Relaxed structures from a DFT study of gaseous Cu(OAc)2; name: bis(acetato)copper

They can include metastable forms and fragments. An ion may have rearranged or come apart. Learned potentials proposed many of the starting structures.

The neutral form of Cu(OAc)2 (4 C, 1 Cu, 6 H and 4 O atoms, doublet), relaxed in ωB97X-D3(BJ):
15
pbc="F F F"
Cu 0.003 0.001 -0.003
O -1.882 -0.073 -0.605
C -1.475 -0.628 -1.677
C -2.429 -1 -2.771
O -0.223 -0.828 -1.788
H -2.613 -0.104 -3.385
H -3.388 -1.322 -2.344
H -1.998 -1.782 -3.409
O 0.228 0.829 1.782
C 1.48 0.628 1.672
C 2.43 0.999 2.771
O 1.887 0.072 0.601
H 3.432 1.187 2.364
H 2.492 0.15 3.47
H 2.055 1.872 3.321

The cation of Cu(OAc)2 (4 C, 1 Cu, 6 H and 4 O atoms, charge +1, singlet), relaxed in ωB97X-D3(BJ):
15
pbc="F F F"
Cu 0.001 -0.002 0
O -1.778 -0.119 -0.484
C -1.431 -0.609 -1.622
C -2.366 -0.981 -2.697
O -0.149 -0.703 -1.702
H -2.464 -0.112 -3.37
H -3.352 -1.218 -2.275
H -1.958 -1.823 -3.274
O 0.151 0.701 1.701
C 1.432 0.607 1.621
C 2.367 0.981 2.696
O 1.78 0.117 0.483
H 3.37 1.156 2.284
H 2.41 0.141 3.41
H 1.988 1.865 3.228

The anion of Cu(OAc)2 (4 C, 1 Cu, 6 H and 4 O atoms, charge -1, singlet), relaxed in ωB97X-D3(BJ):
15
pbc="F F F"
Cu -0.008 0.005 0.005
O -1.273 0.527 -2.694
C -1.718 -0.462 -2.105
C -2.82 -1.308 -2.75
O -1.35 -0.897 -0.949
H -2.473 -2.348 -2.855
H -3.096 -0.906 -3.735
H -3.704 -1.324 -2.093
O 1.303 -0.551 2.678
C 1.723 0.457 2.103
C 2.82 1.309 2.749
O 1.33 0.91 0.962
H 2.451 2.337 2.894
H 3.688 1.366 2.074
H 3.127 0.885 3.716
